Relaxed crystal structures

CsNbOBr4 (C2), relaxed in r2SCAN+rVV10:
{"group": "C2", "cell": {"a": 12.972, "b": 4.059, "c": 8.337, "beta": 110.05}, "sites": [["Cs", "2a", 0, 0, 0], ["Nb", "2b", 0, 0.5711, 0.5], ["O", "2b", 0, 1.0025, 0.5], ["Br", "4c", 0.1421, 0.4938, 0.3566], ["Br", "4c", 0.1534, 0.4976, 0.7915]]}

TlNbOBr4 (C2), relaxed in r2SCAN+rVV10:
{"group": "C2", "cell": {"a": 13.062, "b": 3.97, "c": 7.656, "beta": 107.62}, "sites": [["Tl", "2a", 0, 0, 0], ["Nb", "2b", 0, 0.5546, 0.5], ["O", "2b", 0, -0.0003, 0.5], ["Br", "4c", 0.1421, 0.4895, 0.3358], ["Br", "4c", 0.1467, 0.4901, 0.8084]]}

Tl3NbO4 (R3m), relaxed in r2SCAN+rVV10:
{"group": "R3m", "cell": {"a": 9.882, "c": 5.79}, "sites": [["Tl", "9b", 0.1323, 0.8677, 0], ["Nb", "3a", 0, 0, 0.5719], ["O", "3a", 0, 0, 0.2452], ["O", "9b", 0.2347, 0.7653, 0.3685]]}

Tl3NbO4 (Imm2), relaxed in r2SCAN+rVV10:
{"group": "Imm2", "cell": {"a": 8.31, "b": 6.127, "c": 6.43}, "sites": [["Nb", "2a", 0, 0, 0], ["O", "4c", 0.1827, 0, 0.1618], ["O", "4d", 0, 0.2584, 0.8471], ["Tl", "2b", 0, 0.5, 0.5393], ["Tl", "4c", 0.2688, 0, 0.5224]]}

Tl3PbNbO5 (Cm), relaxed in r2SCAN+rVV10:
{"group": "Cm", "cell": {"a": 12.977, "b": 3.959, "c": 9.371, "beta": 133.64}, "sites": [["Tl", "2a", 0, 0, 0], ["Tl", "2a", 0.2196, 0, 0.6232], ["Tl", "2a", 0.6025, 0, 0.7857], ["Pb", "2a", 0.4023, 0, 0.2084], ["Nb", "2a", 0.7963, 0, 0.3909], ["O", "2a", 0.3103, 0, 0.3849], ["O", "2a", 0.6451, 0, 0.3872], ["O", "2a", 0.6558, 0, 0.096], ["O", "2a", 0.9445, 0, 0.6791], ["O", "2a", 0.955, 0, 0.3796]]}

Tl3HgNbO5 (Cm), relaxed in r2SCAN+rVV10:
{"group": "Cm", "cell": {"a": 12.829, "b": 3.923, "c": 9.237, "beta": 131.75}, "sites": [["Tl", "2a", 0, 0, 0], ["Tl", "2a", 0.2138, 0, 0.7946], ["Tl", "2a", 0.5887, 0, 0.3642], ["Hg", "2a", 0.7942, 0, 0.1889], ["Nb", "2a", 0.4124, 0, 0.5934], ["O", "2a", 0.2387, 0, 0.5452], ["O", "2a", 0.2764, 0, 0.2463], ["O", "2a", 0.5341, 0, 0.8626], ["O", "2a", 0.5682, 0, 0.5963], ["O", "2a", 0.8915, 0, 0.5479]]}

Tl2AuNbO4 (P4/mmm), relaxed in r2SCAN+rVV10:
{"group": "P4/mmm", "cell": {"a": 4.041, "c": 7.865}, "sites": [["Nb", "1a", 0, 0, 0], ["Au", "1b", 0, 0, 0.5], ["O", "2f", 0, 0.5, 0], ["O", "2g", 0, 0, 0.247], ["Tl", "2h", 0.5, 0.5, 0.2698]]}

Tl2AuNbO4 (Amm2), relaxed in r2SCAN+rVV10:
{"group": "Amm2", "cell": {"a": 7.859, "b": 5.734, "c": 5.752}, "sites": [["Nb", "2a", 0, 0, 0.014], ["Au", "2b", 0.5, 0, -0.0077], ["O", "4c", 0.2468, 0, 0.9894], ["O", "4d", 0, 0.2517, 0.2336], ["Tl", "4c", 0.2701, 0, 0.5057]]}

Tl2AuNbO4 (Amm2), relaxed in r2SCAN:
{"group": "Amm2", "cell": {"a": 7.864, "b": 5.784, "c": 5.818}, "sites": [["Nb", "2a", 0, 0, 0.015], ["Au", "2b", 0.5, 0, 0.9867], ["O", "4c", 0.2463, 0, 0.9832], ["O", "4d", 0, 0.2498, 0.228], ["Tl", "4c", 0.2685, 0, 0.5054]]}

Tl2AuNbO4 (Cm), relaxed in r2SCAN+rVV10:
{"group": "Cm", "cell": {"a": 11.196, "b": 3.557, "c": 7.378, "beta": 93.16}, "sites": [["Nb", "2a", 0.0273, 0, 0.98], ["O", "2a", 0.9484, 0, 0.7319], ["O", "2a", 0.0859, 0, 0.2409], ["O", "2a", 0.1804, 0, 0.9194], ["O", "2a", 0.4615, 0, 0.0138], ["Au", "2a", 0.018, 0, 0.4846], ["Tl", "2a", 0.7551, 0, 0.2206], ["Tl", "2a", 0.2945, 0, 0.6449]]}

Tl2AuNbO4 (C2/m), relaxed in r2SCAN+rVV10:
{"group": "C2/m", "cell": {"a": 12.455, "b": 6.382, "c": 9.615, "beta": 109.56}, "sites": [["Au", "4g", 0, 0.2492, 0], ["Nb", "4i", 0.2085, 0, 0.2336], ["O", "8j", 0.1238, 0.2565, 0.1988], ["O", "4i", 0.2922, 0, 0.1085], ["O", "4i", 0.3049, 0, 0.4177], ["Tl", "4i", 0.5302, 0, 0.3363], ["Tl", "4i", 0.8046, 0, 0.1562]]}
